Relaxed surfaces of Mn3Pt (P63/mmc)

Miller indices refer to the conventional cell with roughly a = 5.2 Å, c = 4.1 Å. A slab's termination, or an adsorbate's site, needn't be the most stable one. Unless it was free, the lattice is the bulk crystal's, which may come from another functional.

A (0001) slab (12 Mn and 4 Pt atoms, net moment 15.3 μB), relaxed in r2SCAN:
16
Lattice="5.4683 0 0 -2.7426 4.7308 0 0 0 21.0299" pbc="T T F"
Mn 1.421 0.758 7.101
Mn 4.138 0.766 7.141
Mn 2.782 3.122 7.101
Pt 0.037 3.129 7.226
Mn -0.042 1.603 9.394
Pt 2.699 1.595 9.372
Mn -1.372 3.941 9.411
Mn 1.318 3.963 9.394
Mn 1.408 0.768 11.636
Mn 4.098 0.79 11.619
Mn 2.767 3.127 11.636
Pt 0.027 3.135 11.658
Pt 2.689 1.601 13.804
Mn -0.057 1.609 13.928
Mn -1.413 3.965 13.889
Mn 1.305 3.973 13.928

A (0001) slab with O added as an adsorbate (36 Mn, 1 O and 12 Pt atoms, net moment 46.1 μB), relaxed in r2SCAN with the first 24 atoms held:
49
Lattice="-0.0169 9.4616 0 -8.194 -4.7308 0 0 0 21.0299" pbc="T T F"
Mn -5.412 -1.609 5.851
Mn -6.798 0.766 5.891
Mn -4.048 0.758 5.851
Mn -1.33 0.766 5.891
Mn -8.154 3.122 5.851
Mn -2.686 3.122 5.851
Mn -6.79 5.489 5.851
Mn -4.073 5.497 5.891
Mn -1.322 5.489 5.851
Pt -8.157 -1.601 5.976
Pt -5.432 3.129 5.976
Pt -2.706 7.86 5.976
Pt -5.495 -3.135 8.122
Mn -6.876 -0.768 8.144
Mn -1.408 -0.768 8.144
Mn -5.51 1.603 8.144
Pt -2.769 1.595 8.122
Mn -0.042 1.603 8.144
Mn -4.151 3.963 8.144
Mn -2.784 6.334 8.144
Pt -0.043 6.326 8.122
Mn -4.098 -0.79 8.161
Mn -6.84 3.941 8.161
Mn -1.372 3.941 8.161
Pt -8.168 -1.608 10.422
Mn -5.421 -1.599 10.37
Mn -6.839 0.78 10.359
Mn -4.064 0.772 10.373
Mn -1.353 0.779 10.4
Mn -8.174 3.122 10.379
Pt -5.461 3.147 10.415
Mn -2.706 3.129 10.373
Mn -6.801 5.506 10.379
Mn -4.105 5.525 10.359
Mn -1.336 5.492 10.37
Pt -2.705 7.873 10.422
Pt -5.478 -3.11 12.517
Pt -2.837 1.634 12.536
Pt -0.057 6.299 12.517
Mn -4.132 -0.757 12.629
Mn -1.417 3.954 12.629
Mn -6.882 -0.76 12.665
Mn -1.448 -0.759 12.736
Mn -5.534 1.598 12.657
Mn -0.07 1.633 12.736
Mn -6.87 3.958 12.717
Mn -4.158 3.986 12.657
Mn -2.794 6.335 12.665
O -0.028 0.017 13.731

A (0001) slab with O added as an adsorbate (36 Mn, 1 O and 12 Pt atoms, net moment 46.8 μB), relaxed in r2SCAN with the first 24 atoms held:
49
Lattice="-0.0169 9.4616 0 -8.194 -4.7308 0 0 0 21.0299" pbc="T T F"
Mn -5.412 -1.609 5.851
Mn -6.798 0.766 5.891
Mn -4.048 0.758 5.851
Mn -1.33 0.766 5.891
Mn -8.154 3.122 5.851
Mn -2.686 3.122 5.851
Mn -6.79 5.489 5.851
Mn -4.073 5.497 5.891
Mn -1.322 5.489 5.851
Pt -8.157 -1.601 5.976
Pt -5.432 3.129 5.976
Pt -2.706 7.86 5.976
Pt -5.495 -3.135 8.122
Mn -6.876 -0.768 8.144
Mn -1.408 -0.768 8.144
Mn -5.51 1.603 8.144
Pt -2.769 1.595 8.122
Mn -0.042 1.603 8.144
Mn -4.151 3.963 8.144
Mn -2.784 6.334 8.144
Pt -0.043 6.326 8.122
Mn -4.098 -0.79 8.161
Mn -6.84 3.941 8.161
Mn -1.372 3.941 8.161
Mn -4.117 5.523 10.345
Pt -8.178 -1.59 10.398
Mn -5.442 -1.593 10.395
Mn -6.826 0.772 10.401
Mn -4.049 0.768 10.363
Mn -1.349 0.788 10.401
Mn -8.163 3.118 10.363
Pt -5.446 3.14 10.398
Mn -2.695 3.133 10.399
Mn -6.82 5.507 10.395
Mn -1.337 5.491 10.399
Pt -2.722 7.867 10.398
Pt -5.471 -3.149 12.519
Pt -2.832 1.589 12.531
Pt -0.07 6.384 12.531
Mn -4.17 -0.756 12.622
Mn -6.906 3.986 12.622
Mn -1.445 -0.753 12.664
Mn -5.542 1.628 12.664
Mn -4.175 3.974 12.668
Mn -2.807 6.349 12.668
Mn -6.865 -0.745 12.779
Mn -0.056 1.582 12.779
Mn -1.449 3.986 12.755
O -0.095 3.205 13.785

A (0001) slab (36 Mn and 12 Pt atoms, net moment 45.9 μB), relaxed in r2SCAN with the first 24 atoms held:
48
Lattice="-0.0169 9.4616 0 -8.194 -4.7308 0 0 0 21.0299" pbc="T T F"
Mn -5.412 -1.609 5.851
Mn -6.798 0.766 5.891
Mn -4.048 0.758 5.851
Mn -1.33 0.766 5.891
Mn -8.154 3.122 5.851
Mn -2.686 3.122 5.851
Mn -6.79 5.489 5.851
Mn -4.073 5.497 5.891
Mn -1.322 5.489 5.851
Pt -8.157 -1.601 5.976
Pt -5.432 3.129 5.976
Pt -2.706 7.86 5.976
Pt -5.495 -3.135 8.122
Mn -6.876 -0.768 8.144
Mn -1.408 -0.768 8.144
Mn -5.51 1.603 8.144
Pt -2.769 1.595 8.122
Mn -0.042 1.603 8.144
Mn -4.151 3.963 8.144
Mn -2.784 6.334 8.144
Pt -0.043 6.326 8.122
Mn -4.098 -0.79 8.161
Mn -6.84 3.941 8.161
Mn -1.372 3.941 8.161
Pt -8.17 -1.595 10.408
Mn -5.428 -1.601 10.384
Mn -6.842 0.792 10.373
Mn -4.062 0.769 10.385
Mn -1.373 0.791 10.374
Mn -8.172 3.13 10.386
Pt -5.445 3.137 10.408
Mn -2.703 3.129 10.385
Mn -6.807 5.499 10.386
Mn -4.117 5.522 10.373
Mn -1.337 5.499 10.384
Pt -2.718 7.868 10.408
Pt -5.51 -3.126 12.552
Mn -4.143 -0.763 12.64
Pt -2.785 1.605 12.555
Mn -6.885 3.967 12.639
Mn -1.418 3.967 12.64
Pt -0.06 6.334 12.552
Mn -6.893 -0.755 12.678
Mn -1.424 -0.754 12.681
Mn -5.53 1.61 12.677
Mn -0.062 1.611 12.681
Mn -4.167 3.977 12.677
Mn -2.804 6.342 12.678

A (0001) slab (12 Mn and 4 Pt atoms, net moment 14.2 μB), relaxed in RPBE with the first 8 atoms held:
16
Lattice="5.4498 0 0 -2.7249 4.7153 0 0 0 21.0084" pbc="T T F"
Mn 1.36 0.88 5.851
Mn 4.09 0.88 5.851
Pt 0 3.212 5.93
Mn 2.725 3.239 5.947
Mn 0 1.533 8.133
Pt 2.725 1.536 8.133
Mn -1.357 3.871 8.133
Mn 1.357 3.871 8.133
Mn 1.36 0.847 10.363
Mn 4.09 0.847 10.363
Pt 0 3.204 10.376
Mn 2.725 3.19 10.351
Mn 0 1.484 12.547
Pt 2.725 1.511 12.56
Mn -1.367 3.842 12.646
Mn 1.367 3.842 12.646

A (0001) slab with H added as an adsorbate (1 H, 12 Mn and 4 Pt atoms, net moment 14.7 μB), relaxed in RPBE with the first 8 atoms held:
17
Lattice="-2.7249 4.7153 0 -2.7249 -4.7153 0 0 0 21.0084" pbc="T T F"
Pt -2.725 -1.503 5.93
Mn -4.09 0.88 5.851
Mn -1.36 0.88 5.851
Mn -2.725 3.239 5.947
Mn -2.725 -3.182 8.133
Mn -4.082 -0.845 8.133
Mn -1.368 -0.845 8.133
Pt -2.725 1.536 8.133
Pt -2.725 -1.532 10.364
Mn -4.09 0.842 10.362
Mn -1.359 0.842 10.362
Mn -2.725 3.216 10.377
Pt -2.725 1.479 12.525
Mn -2.725 -3.247 12.602
Mn -4.078 -0.894 12.675
Mn -1.372 -0.894 12.675
H -2.725 -1.679 13.687

A (0001) slab with H added as an adsorbate (1 H, 12 Mn and 4 Pt atoms, net moment 13.6 μB), relaxed in RPBE with the first 8 atoms held:
17
Lattice="-2.7249 4.7153 0 -2.7249 -4.7153 0 0 0 21.0084" pbc="T T F"
Pt -2.725 -1.503 5.93
Mn -4.09 0.88 5.851
Mn -1.36 0.88 5.851
Mn -2.725 3.239 5.947
Mn -2.725 -3.182 8.133
Mn -4.082 -0.845 8.133
Mn -1.368 -0.845 8.133
Pt -2.725 1.536 8.133
Mn -2.725 3.22 10.323
Pt -2.725 -1.488 10.415
Mn -4.094 0.864 10.354
Mn -1.356 0.864 10.354
Pt -2.725 1.514 12.511
Mn -2.725 -3.178 12.569
Mn -4.106 -0.848 12.634
Mn -1.344 -0.848 12.634
H -2.726 4.536 13.616

A (0001) slab with H added as an adsorbate (1 H, 12 Mn and 4 Pt atoms, net moment 14.7 μB), relaxed in RPBE with the first 8 atoms held:
17
Lattice="-2.7249 4.7153 0 -2.7249 -4.7153 0 0 0 21.0084" pbc="T T F"
Pt -2.725 -1.503 5.93
Mn -4.09 0.88 5.851
Mn -1.36 0.88 5.851
Mn -2.725 3.239 5.947
Mn -2.725 -3.182 8.133
Mn -4.082 -0.845 8.133
Mn -1.368 -0.845 8.133
Pt -2.725 1.536 8.133
Pt -2.725 -1.488 10.359
Mn -4.091 0.866 10.352
Mn -1.359 0.866 10.352
Mn -2.725 3.188 10.406
Mn -2.725 -3.214 12.523
Mn -4.089 -0.867 12.649
Mn -1.36 -0.867 12.649
Pt -2.725 1.54 12.611
H -2.725 0.064 13.666

A (0001) slab with OH added as an adsorbate (1 H, 12 Mn, 1 O and 4 Pt atoms, net moment 14.9 μB), relaxed in RPBE with the first 8 atoms held:
18
Lattice="-2.7249 4.7153 0 -2.7249 -4.7153 0 0 0 21.0084" pbc="T T F"
Pt -2.725 -1.503 5.93
Mn -4.09 0.88 5.851
Mn -1.36 0.88 5.851
Mn -2.725 3.239 5.947
Mn -2.725 -3.182 8.133
Mn -4.082 -0.845 8.133
Mn -1.368 -0.845 8.133
Pt -2.725 1.536 8.133
Pt -2.725 -1.515 10.399
Mn -4.098 0.859 10.355
Mn -1.352 0.859 10.355
Mn -2.725 3.242 10.371
Pt -2.725 1.504 12.48
Mn -2.725 -3.275 12.62
Mn -4.106 -0.848 12.696
Mn -1.344 -0.848 12.696
O -2.725 -1.717 14.018
H -2.725 -1.804 14.983

A (0001) slab with OH added as an adsorbate (1 H, 12 Mn, 1 O and 4 Pt atoms, net moment 14.1 μB), relaxed in RPBE with the first 8 atoms held:
18
Lattice="-2.7249 4.7153 0 -2.7249 -4.7153 0 0 0 21.0084" pbc="T T F"
Pt -2.725 -1.503 5.93
Mn -4.09 0.88 5.851
Mn -1.36 0.88 5.851
Mn -2.725 3.239 5.947
Mn -2.725 -3.182 8.133
Mn -4.082 -0.845 8.133
Mn -1.368 -0.845 8.133
Pt -2.725 1.536 8.133
Mn -4.095 0.85 10.343
Mn -1.354 0.851 10.343
Mn -2.725 3.217 10.329
Pt -2.724 -1.499 10.425
Pt -2.724 1.54 12.474
Mn -2.724 -3.115 12.609
Mn -4.073 -0.842 12.671
Mn -1.374 -0.842 12.67
O -2.724 -4.691 13.958
H -2.726 -4.664 14.927

A (0001) slab (12 Mn and 4 Pt atoms, net moment 14.1 μB), relaxed in RPBE with the first 8 atoms held:
16
Lattice="-2.7249 4.7153 0 -2.7249 -4.7153 0 0 0 21.0084" pbc="T T F"
Pt -2.725 -1.503 5.93
Mn -4.09 0.88 5.851
Mn -1.36 0.88 5.851
Mn -2.725 3.239 5.947
Mn -2.725 -3.182 8.133
Mn -4.082 -0.845 8.133
Mn -1.368 -0.845 8.133
Pt -2.725 1.536 8.133
Mn -2.725 3.186 10.349
Pt -2.725 -1.512 10.378
Mn -4.092 0.846 10.366
Mn -1.358 0.846 10.366
Mn -2.725 -3.223 12.558
Mn -4.096 -0.868 12.641
Mn -1.355 -0.868 12.641
Pt -2.725 1.514 12.561

A (0001) slab with H added as an adsorbate (1 H, 36 Mn and 12 Pt atoms, net moment 46.3 μB), relaxed in r2SCAN with the first 24 atoms held:
49
Lattice="-0.0169 9.4616 0 -8.194 -4.7308 0 0 0 21.0299" pbc="T T F"
Mn -5.412 -1.609 5.851
Mn -6.798 0.766 5.891
Mn -4.048 0.758 5.851
Mn -1.33 0.766 5.891
Mn -8.154 3.122 5.851
Mn -2.686 3.122 5.851
Mn -6.79 5.489 5.851
Mn -4.073 5.497 5.891
Mn -1.322 5.489 5.851
Pt -8.157 -1.601 5.976
Pt -5.432 3.129 5.976
Pt -2.706 7.86 5.976
Pt -5.495 -3.135 8.122
Mn -6.876 -0.768 8.144
Mn -1.408 -0.768 8.144
Mn -5.51 1.603 8.144
Pt -2.769 1.595 8.122
Mn -0.042 1.603 8.144
Mn -4.151 3.963 8.144
Mn -2.784 6.334 8.144
Pt -0.043 6.326 8.122
Mn -4.098 -0.79 8.161
Mn -6.84 3.941 8.161
Mn -1.372 3.941 8.161
Pt -8.179 -1.589 10.4
Mn -5.44 -1.601 10.385
Mn -6.835 0.781 10.385
Mn -4.062 0.77 10.372
Mn -1.362 0.791 10.385
Mn -8.172 3.129 10.372
Pt -5.448 3.138 10.406
Mn -2.701 3.13 10.387
Mn -6.812 5.509 10.385
Mn -4.108 5.518 10.371
Mn -1.337 5.498 10.387
Pt -2.722 7.87 10.406
Pt -5.495 -3.135 12.536
Pt -2.818 1.603 12.538
Pt -0.075 6.365 12.538
Mn -4.168 -0.76 12.629
Mn -6.902 3.987 12.629
Mn -6.91 -0.764 12.702
Mn -1.437 -0.736 12.682
Mn -5.552 1.612 12.682
Mn -0.062 1.63 12.702
Mn -4.174 3.973 12.684
Mn -1.406 3.961 12.679
Mn -2.804 6.349 12.684
H -0.061 3.186 13.742

A (0001) slab with H added as an adsorbate (1 H, 36 Mn and 12 Pt atoms, net moment 45.7 μB), relaxed in r2SCAN with the first 24 atoms held:
49
Lattice="-0.0169 9.4616 0 -8.194 -4.7308 0 0 0 21.0299" pbc="T T F"
Mn -5.412 -1.609 5.851
Mn -6.798 0.766 5.891
Mn -4.048 0.758 5.851
Mn -1.33 0.766 5.891
Mn -8.154 3.122 5.851
Mn -2.686 3.122 5.851
Mn -6.79 5.489 5.851
Mn -4.073 5.497 5.891
Mn -1.322 5.489 5.851
Pt -8.157 -1.601 5.976
Pt -5.432 3.129 5.976
Pt -2.706 7.86 5.976
Pt -5.495 -3.135 8.122
Mn -6.876 -0.768 8.144
Mn -1.408 -0.768 8.144
Mn -5.51 1.603 8.144
Pt -2.769 1.595 8.122
Mn -0.042 1.603 8.144
Mn -4.151 3.963 8.144
Mn -2.784 6.334 8.144
Pt -0.043 6.326 8.122
Mn -4.098 -0.79 8.161
Mn -6.84 3.941 8.161
Mn -1.372 3.941 8.161
Pt -8.163 -1.605 10.421
Mn -5.419 -1.606 10.383
Mn -6.832 0.781 10.367
Mn -4.06 0.764 10.384
Mn -1.367 0.788 10.361
Mn -8.169 3.123 10.379
Pt -5.446 3.138 10.414
Mn -2.697 3.13 10.384
Mn -6.799 5.501 10.379
Mn -4.102 5.519 10.366
Mn -1.328 5.494 10.383
Pt -2.706 7.867 10.421
Pt -5.48 -3.131 12.54
Pt -2.794 1.61 12.536
Pt -0.04 6.312 12.54
Mn -4.117 -0.772 12.643
Mn -1.397 3.949 12.643
Mn -6.871 -0.78 12.687
Mn -1.405 -0.755 12.676
Mn -5.513 1.59 12.68
Mn -0.052 1.595 12.676
Mn -6.851 3.947 12.652
Mn -4.14 3.973 12.68
Mn -2.771 6.335 12.687
H -0.079 0.046 13.649

A (0001) slab with H added as an adsorbate (1 H, 36 Mn and 12 Pt atoms, net moment 46.4 μB), relaxed in r2SCAN with the first 24 atoms held:
49
Lattice="-0.0169 9.4616 0 -8.194 -4.7308 0 0 0 21.0299" pbc="T T F"
Mn -5.412 -1.609 5.851
Mn -6.798 0.766 5.891
Mn -4.048 0.758 5.851
Mn -1.33 0.766 5.891
Mn -8.154 3.122 5.851
Mn -2.686 3.122 5.851
Mn -6.79 5.489 5.851
Mn -4.073 5.497 5.891
Mn -1.322 5.489 5.851
Pt -8.157 -1.601 5.976
Pt -5.432 3.129 5.976
Pt -2.706 7.86 5.976
Pt -5.495 -3.135 8.122
Mn -6.876 -0.768 8.144
Mn -1.408 -0.768 8.144
Mn -5.51 1.603 8.144
Pt -2.769 1.595 8.122
Mn -0.042 1.603 8.144
Mn -4.151 3.963 8.144
Mn -2.784 6.334 8.144
Pt -0.043 6.326 8.122
Mn -4.098 -0.79 8.161
Mn -6.84 3.941 8.161
Mn -1.372 3.941 8.161
Pt -8.158 -1.601 10.41
Mn -5.423 -1.605 10.386
Mn -6.835 0.778 10.381
Mn -4.054 0.767 10.378
Mn -1.359 0.792 10.381
Mn -8.165 3.122 10.378
Pt -5.44 3.13 10.399
Mn -2.699 3.127 10.378
Mn -6.8 5.497 10.386
Mn -4.133 5.532 10.395
Mn -1.333 5.498 10.378
Pt -2.71 7.867 10.399
Pt -2.783 1.609 12.55
Pt -0.062 6.331 12.55
Pt -5.489 -3.139 12.618
Mn -4.134 -0.758 12.626
Mn -6.886 3.957 12.626
Mn -1.413 3.965 12.63
Mn -1.418 -0.756 12.676
Mn -6.902 -0.745 12.697
Mn -5.525 1.606 12.676
Mn -0.075 1.614 12.697
Mn -4.166 3.973 12.667
Mn -2.801 6.343 12.667
H -6.721 -2.429 13.697
